Relaxed structures from a DFT study of these cases:
- bis(ethylcyclopentadienyl)ruthenium adsorbed on a full inhibitor layer of (dimethylamino)dimethyl(octyl)silane (bound by SiMe2(nOct)(NMe2) + H* → SiC10H23* + C2H7N; 0.7 per nm²) on methylated amorphous SiO2 (a model of SiOCH), with 2.8 Si-CH3 and 1.4 OH per nm²
- the reaction O-H* + Ru(EtCp)2 → O-Ru(EtCp)* + EtCpH (Ru(EtCp)2 = bis(ethylcyclopentadienyl)ruthenium) at a full inhibitor layer of (dimethylamino)dimethyl(octyl)silane (bound by SiMe2(nOct)(NMe2) + H* → SiC10H23* + C2H7N; 0.7 per nm²) on methylated amorphous SiO2 (a model of SiOCH), with 2.8 Si-CH3 and 1.4 OH per nm²
- the reaction O-[C10H23Si]* + Ru(EtCp)2 → O-Ru(EtCp)* + [C10H23Si]EtCp (Ru(EtCp)2 = bis(ethylcyclopentadienyl)ruthenium) at a full inhibitor layer of (dimethylamino)dimethyl(octyl)silane (bound by SiMe2(nOct)(NMe2) + H* → SiC10H23* + C2H7N; 0.7 per nm²) on methylated amorphous SiO2 (a model of SiOCH), with 2.8 Si-CH3 and 1.4 OH per nm²

They can include metastable forms and reference structures, such as a clean host or a free molecule. Learned potentials proposed many of the starting structures, and made any amorphous part.

A slab (C14H42O56Si30), relaxed in r2SCAN+rVV10 with the first 34 atoms held:
142
Lattice="12.0481 0 0 -0.1842 12.0409 0 0 0 27.5" pbc="T T F"
H 6.495 8.504 6
H 1.397 2.37 6.221
H 5.891 4.253 6.189
H 11.44 11.547 6.235
O 0.269 11.591 6.618
O 0.771 2.226 6.933
O 8.161 3.645 7.092
H 10.633 4.226 7.212
Si 6.606 3.958 7.436
Si 6.571 8.685 7.449
Si 0.771 0.764 7.654
O 7.192 10.182 7.743
H 2.94 4.14 7.884
Si 9.444 3.98 8.027
O 5.941 2.668 8.148
O 7.549 7.546 8.092
O 5.076 8.57 8.086
O 2.237 0.405 8.21
O 6.488 5.182 8.481
O 9.145 0.083 8.704
O 11.695 0.874 8.784
O 9.067 5.368 8.81
O 3.884 10.753 8.875
O 9.703 2.679 8.951
Si 7.654 6.183 8.968
Si 7.948 10.878 9
Si 3.326 0.06 9.347
Si 10.2 1.178 9.301
Si 4.285 9.267 9.312
O 8.806 9.659 9.647
O 2.968 8.441 9.835
O 6.863 11.426 10.101
O 5.329 9.28 10.562
O 2.308 11.819 10.685
Si 3.016 4.301 9.334
O 3.025 5.896 9.471
O 4.477 1.161 9.664
Si 5.371 2.512 9.673
O 4.381 3.738 9.994
O 1.795 3.624 10.164
O 7.302 6.469 10.514
Si 2.854 7.025 10.583
O 6.543 2.628 10.816
O 10.325 1.08 10.905
Si 9.212 9.475 11.204
O 1.413 6.792 11.292
O 10.702 10.013 11.417
O 11.733 3.237 11.579
O 4.135 7.037 11.591
Si 1.302 3.325 11.681
O 9.023 7.964 11.722
Si 7.101 11.458 11.714
O 9.056 3.139 11.896
Si 7.673 7.093 11.949
Si 4.97 8.406 11.919
Si 10.476 2.302 11.957
Si 7.586 2.407 12.045
Si 2.01 0.311 12.128
O 7.933 0.84 12.067
O 8.192 10.349 12.091
O 1.995 1.945 12.212
O 0.309 11.871 12.314
O 6.411 7.971 12.518
O 1.666 4.586 12.667
Si 11.45 10.608 12.717
O 5.876 11.25 12.748
Si 1.146 6.137 12.759
O 3.976 9.26 12.861
O 7.987 5.953 13.026
O 0.354 9.388 13.179
O 11.679 6.172 13.345
O 2.738 11.637 13.261
O 10.767 1.77 13.447
O 7.091 2.751 13.552
H 9.238 3.898 13.771
O 1.917 7.181 13.755
O 10.367 11.18 13.792
Si 3.359 10.297 13.947
Si 1.14 8.526 14.302
Si 5.973 11.232 14.414
Si 10.315 0.605 14.49
O 9.212 4.32 14.64
Si 8.501 5.794 14.565
H 7.055 9.094 14.681
O 8.78 0.972 14.839
H 8.277 10.352 14.76
O 6.23 0.713 14.934
Si 7.391 1.84 14.912
Si 11.27 6.593 14.906
O 9.675 6.879 14.916
O 2.27 9.52 14.871
H 0.917 2.841 14.95
O 4.532 10.716 14.95
C 7.264 10.097 15.057
O 0.003 7.989 15.314
H 2.019 1.535 15.379
H 6.255 5.433 15.457
C 7.108 6.053 15.729
H 6.792 7.098 15.682
O 11.195 0.581 15.821
C 1.357 2.304 15.792
H 11.43 4.356 15.871
H 4.199 4.742 16.018
H 0.885 5.267 16.076
C 11.843 5.332 16.101
H 7.207 10.074 16.148
H 2.665 6.634 16.248
H 1.981 3.004 16.347
C 7.233 2.758 16.491
H 6.262 3.252 16.545
H 8.016 3.49 16.655
H 2.138 11.531 16.745
H 7.38 5.835 16.762
H 4.212 7.187 16.841
Si 0.069 1.484 16.858
C 3.915 5.058 17.024
H 10.264 3.134 17.12
H 11.551 5.609 17.116
C 3.395 6.489 17.052
H 7.27 2.019 17.295
H 0.854 10.473 17.277
H 3.15 4.366 17.383
H 3.559 9.401 17.37
C 1.539 11.254 17.619
H 4.784 4.942 17.677
H 1.36 8.296 17.651
C 10.945 2.602 17.785
C 0.909 0.406 18.123
H 11.468 3.341 18.396
C 2.739 6.823 18.386
C 2.105 8.208 18.45
C 3.106 9.358 18.366
H 10.339 1.985 18.454
H 1.969 6.068 18.585
H 1.57 1.09 18.676
C 2.478 10.709 18.695
H 0.173 0.064 18.86
H 3.263 11.453 18.87
H 3.922 9.16 19.073
H 3.479 6.721 19.19
H 1.555 8.299 19.394
H 1.926 10.623 19.64

A slab (C28H60O56RuSi30), relaxed in r2SCAN+rVV10 with the first 34 atoms held:
175
Lattice="12.0481 0 0 -0.1842 12.0409 0 0 0 30" pbc="T T F"
H 6.495 8.504 6
H 1.397 2.37 6.221
H 5.891 4.253 6.189
H 11.44 11.547 6.236
O 0.269 11.591 6.618
O 0.771 2.226 6.933
O 8.161 3.645 7.092
H 10.633 4.226 7.212
Si 6.606 3.958 7.436
Si 6.571 8.685 7.449
Si 0.771 0.764 7.654
O 7.192 10.182 7.744
H 2.94 4.14 7.884
Si 9.444 3.98 8.027
O 5.941 2.668 8.148
O 7.549 7.546 8.092
O 5.076 8.57 8.086
O 2.237 0.405 8.21
O 6.488 5.182 8.481
O 9.145 0.083 8.704
O 11.695 0.874 8.784
O 9.067 5.368 8.81
O 3.884 10.753 8.875
O 9.703 2.679 8.951
Si 7.654 6.183 8.968
Si 7.948 10.878 9.001
Si 3.326 0.06 9.346
Si 10.2 1.178 9.301
Si 4.285 9.267 9.312
O 8.806 9.659 9.647
O 2.968 8.441 9.835
O 6.863 11.426 10.101
O 5.329 9.28 10.562
O 2.308 11.819 10.685
Si 3.019 4.297 9.328
O 3.03 5.893 9.458
O 4.473 1.162 9.66
Si 5.366 2.512 9.668
O 4.384 3.742 9.991
O 1.802 3.603 10.147
O 7.304 6.462 10.515
Si 2.851 7.02 10.569
O 6.531 2.618 10.807
O 10.317 1.085 10.903
Si 9.192 9.488 11.219
O 1.397 6.781 11.252
O 11.722 3.252 11.521
O 10.66 10.046 11.513
O 4.128 7.033 11.585
Si 1.29 3.31 11.658
O 9.019 7.969 11.719
Si 7.086 11.477 11.715
O 9.028 3.17 11.833
Si 10.45 2.341 11.919
Si 7.68 7.086 11.948
Si 4.974 8.395 11.915
Si 7.579 2.419 12.03
Si 1.995 0.294 12.13
O 7.933 0.851 12.073
O 8.147 10.341 12.099
O 1.972 1.93 12.21
O 0.298 11.855 12.329
O 6.41 7.949 12.519
O 1.666 4.575 12.635
Si 1.136 6.121 12.715
O 5.846 11.293 12.74
Si 11.397 10.656 12.815
O 4.001 9.251 12.875
O 8.021 5.952 13.024
O 11.669 6.139 13.306
O 2.712 11.598 13.262
O 10.706 1.872 13.42
O 0.24 9.408 13.35
O 7.071 2.776 13.529
O 1.904 7.177 13.698
H 9.257 3.855 13.843
O 10.372 11.31 13.901
Si 3.354 10.272 13.956
Si 1.124 8.476 14.339
Si 5.951 11.276 14.402
Si 10.345 0.782 14.577
Si 8.486 5.781 14.573
H 7.094 9.157 14.644
O 9.121 4.279 14.699
H 8.27 10.462 14.755
O 6.211 0.754 14.93
O 8.767 1.071 14.901
Si 7.363 1.901 14.913
Si 11.296 6.457 14.895
O 2.295 9.448 14.876
O 9.71 6.803 14.957
C 7.264 10.161 15.037
O 4.517 10.74 14.956
H 6.194 5.539 15.403
O 0.071 7.809 15.379
H 11.451 4.105 15.626
H 6.807 7.18 15.616
H 11.665 10.55 15.625
C 7.07 6.122 15.692
O 11.293 1.037 15.804
H 1.79 0.34 15.852
H 0.879 5.015 15.991
C 11.835 5.065 15.97
H 7.197 10.121 16.128
H 3.801 1.923 16.408
H 6.185 3.45 16.389
C 7.096 2.854 16.465
C 0.194 10.786 16.501
H 7.924 3.507 16.724
H 7.305 5.913 16.736
C 1.246 11.775 16.673
H 3.73 5.463 16.802
H 2.378 6.596 16.758
H 11.494 5.234 16.995
H 2.342 2.462 17.244
H 6.941 2.139 17.275
H 10.268 2.808 17.308
H 4.467 7.798 17.327
H 5.695 0.213 17.404
C 3.376 2.144 17.392
C 3.12 6.134 17.412
H 2.733 10.47 17.589
Ru 11.677 0.297 17.689
H 4.905 9.976 17.656
H 3.938 2.98 17.817
H 6.583 8.212 17.806
C -0.038 10.221 17.77
H 8.724 0.683 17.922
C 2.093 11.338 17.85
H 11.258 9.48 17.998
C 10.45 2.121 18.122
H 0.691 3.734 18.149
H 2.588 5.518 18.143
C 3.974 7.192 18.095
H 7.34 10.497 18.323
C 9.63 0.977 18.427
C 5.075 11.987 18.373
Si 3.496 0.625 18.479
H 5.673 5.931 18.484
C 5.204 10.477 18.582
H 3.329 7.883 18.652
C 0.912 10.809 18.665
C 6.773 8.487 18.848
C 11.557 2.2 19.006
C 5.014 6.606 19.045
H 7.819 8.224 19.036
C 6.604 10.002 18.969
H 5.849 0.481 19.131
C 0.446 3.354 19.142
H 4.491 10.133 19.343
C 10.296 0.277 19.441
H 10.964 4.847 19.541
H 1.387 3.023 19.586
C 11.498 1.009 19.787
H 4.5 5.982 19.785
C 5.854 7.659 19.771
H 9.782 11.391 19.883
C 11.895 4.484 19.983
H 6.83 10.33 19.992
H 0.541 5.325 20.052
H -0.068 8.534 20.071
H 2.064 9.83 20.086
C 1.101 10.364 20.083
C 3.272 1.071 20.296
H 5.175 8.326 20.313
H 3.912 1.928 20.525
H 6.457 7.164 20.538
H 0.131 0.749 20.581
H 2.253 1.337 20.575
C 0.027 9.45 20.656
H 11.098 9.934 20.677
H 1.266 11.217 20.743
H 3.593 0.247 20.938
H 11.669 4.144 20.996
H 0.276 9.166 21.679

A slab (C11H28O56RuSi29), relaxed in r2SCAN+rVV10 with the first 34 atoms held:
125
Lattice="12.0481 0 0 -0.1842 12.0409 0 0 0 30" pbc="T T F"
H 6.495 8.504 6
H 1.397 2.37 6.221
H 5.891 4.253 6.189
H 11.44 11.547 6.236
O 0.269 11.591 6.618
O 0.771 2.226 6.933
O 8.161 3.645 7.092
H 10.633 4.226 7.212
Si 6.606 3.958 7.436
Si 6.571 8.685 7.449
Si 0.771 0.764 7.654
O 7.192 10.182 7.744
H 2.94 4.14 7.884
Si 9.444 3.98 8.027
O 5.941 2.668 8.148
O 7.549 7.546 8.092
O 5.076 8.57 8.086
O 2.237 0.405 8.21
O 6.488 5.182 8.481
O 9.145 0.083 8.704
O 11.695 0.874 8.784
O 9.067 5.368 8.81
O 3.884 10.753 8.875
O 9.703 2.679 8.951
Si 7.654 6.183 8.968
Si 7.948 10.878 9.001
Si 3.326 0.06 9.346
Si 10.2 1.178 9.301
Si 4.285 9.267 9.312
O 8.806 9.659 9.647
O 2.968 8.441 9.835
O 6.863 11.426 10.101
O 5.329 9.28 10.562
O 2.308 11.819 10.685
Si 3.017 4.297 9.33
O 3.017 5.892 9.467
O 4.474 1.163 9.662
Si 5.368 2.513 9.67
O 4.385 3.744 9.991
O 1.803 3.599 10.15
O 7.306 6.463 10.517
Si 2.849 7.022 10.576
O 6.538 2.627 10.81
O 10.323 1.087 10.904
Si 9.205 9.481 11.211
O 1.404 6.79 11.281
O 11.727 3.259 11.538
O 10.685 10.023 11.467
O 4.132 7.033 11.584
Si 1.298 3.313 11.664
O 9.02 7.968 11.72
Si 7.095 11.466 11.714
Si 10.469 2.33 11.932
O 9.042 3.156 11.874
Si 4.967 8.402 11.917
Si 7.58 2.412 12.037
Si 7.674 7.094 11.951
Si 2.005 0.295 12.132
O 7.933 0.846 12.062
O 8.176 10.348 12.096
O 1.969 1.929 12.213
O 0.315 11.833 12.33
O 6.407 7.965 12.517
O 1.686 4.574 12.641
Si 1.156 6.119 12.743
O 5.866 11.266 12.746
Si 11.426 10.611 12.777
O 3.976 9.249 12.87
O 8.004 5.971 13.04
O 11.695 6.127 13.349
O 0.265 9.359 13.287
O 2.736 11.616 13.261
O 10.766 1.822 13.42
O 7.073 2.757 13.54
O 1.928 7.173 13.729
H 9.212 3.886 13.761
O 10.378 11.241 13.852
Si 3.353 10.281 13.957
Si 1.133 8.48 14.333
Si 5.964 11.247 14.41
Si 10.336 0.698 14.51
O 9.167 4.289 14.638
Si 8.503 5.781 14.579
H 7.11 9.126 14.643
O 8.779 1.012 14.828
H 8.282 10.431 14.784
O 6.229 0.724 14.94
Si 7.386 1.86 14.907
Si 11.307 6.471 14.929
O 2.262 9.496 14.882
O 9.718 6.815 14.966
C 7.273 10.125 15.049
O 4.531 10.711 14.952
H 6.226 5.51 15.435
O 0.067 7.847 15.378
H 11.454 4.152 15.741
C 7.107 6.078 15.736
H 6.845 7.138 15.716
O 11.24 0.831 15.824
H 0.887 5.07 16.074
C 11.843 5.12 16.054
H 7.188 10.073 16.138
C 7.241 2.777 16.491
H 6.356 3.413 16.507
H 10.047 9.226 16.646
H 8.119 3.378 16.709
H 7.36 5.816 16.764
H 11.505 5.314 17.075
H 7.12 2.028 17.278
H 0.587 9.277 17.403
Ru 11.176 11.715 17.358
C 10.45 9.767 17.49
C 11.824 9.784 17.903
H 8.671 10.853 18.339
C 9.726 10.627 18.387
C -0.094 10.636 19.044
H 2.005 10.906 19.057
C 10.658 11.148 19.343
C 1.175 10.941 19.767
H 10.434 11.866 20.118
H 1.133 11.962 20.157
H 1.485 8.933 20.536
C 1.428 9.956 20.912
H 2.364 10.184 21.422
H 0.621 9.997 21.645

A molecule (C17H32Si), relaxed in r2SCAN+rVV10:
50
C17H32Si
Si -1.647 0.325 -0.658
C -0.881 0.137 -2.358
H -0.365 -0.82 -2.468
H -0.145 0.927 -2.531
H -1.631 0.203 -3.148
C -2.683 1.873 -0.566
H -2.101 2.739 -0.889
H -3.563 1.798 -1.207
H -3.027 2.06 0.453
C 6.12 1.498 -2.365
C 4.985 0.569 -1.96
C 4.47 0.84 -0.552
C 3.33 -0.08 -0.139
C 2.797 0.219 1.257
C 1.729 -0.761 1.741
C 0.51 -0.889 0.824
C -0.235 0.425 0.582
H 6.475 1.287 -3.374
H 6.969 1.397 -1.685
H 5.8 2.542 -2.336
H 4.156 0.666 -2.67
H 5.319 -0.472 -2.025
H 5.296 0.741 0.162
H 4.137 1.883 -0.484
H 2.521 0.007 -0.874
H 3.668 -1.123 -0.184
H 2.404 1.241 1.28
H 3.631 0.206 1.967
H 2.184 -1.751 1.859
H 1.391 -0.456 2.737
H -0.176 -1.617 1.268
H 0.821 -1.32 -0.134
H -0.581 0.84 1.536
H 0.453 1.176 0.173
C -2.739 -1.223 -0.321
C -3.585 -0.995 0.882
C -3.064 -0.978 2.282
C -4.134 -0.76 3.343
C -4.869 -0.818 0.465
C -4.942 -0.992 -0.967
C -3.707 -1.282 -1.445
H -2.036 -2.06 -0.252
H -2.541 -1.922 2.478
H -2.294 -0.204 2.384
H -3.697 -0.775 4.342
H -4.896 -1.539 3.297
H -4.631 0.202 3.208
H -5.714 -0.588 1.099
H -5.846 -0.903 -1.555
H -3.437 -1.473 -2.473
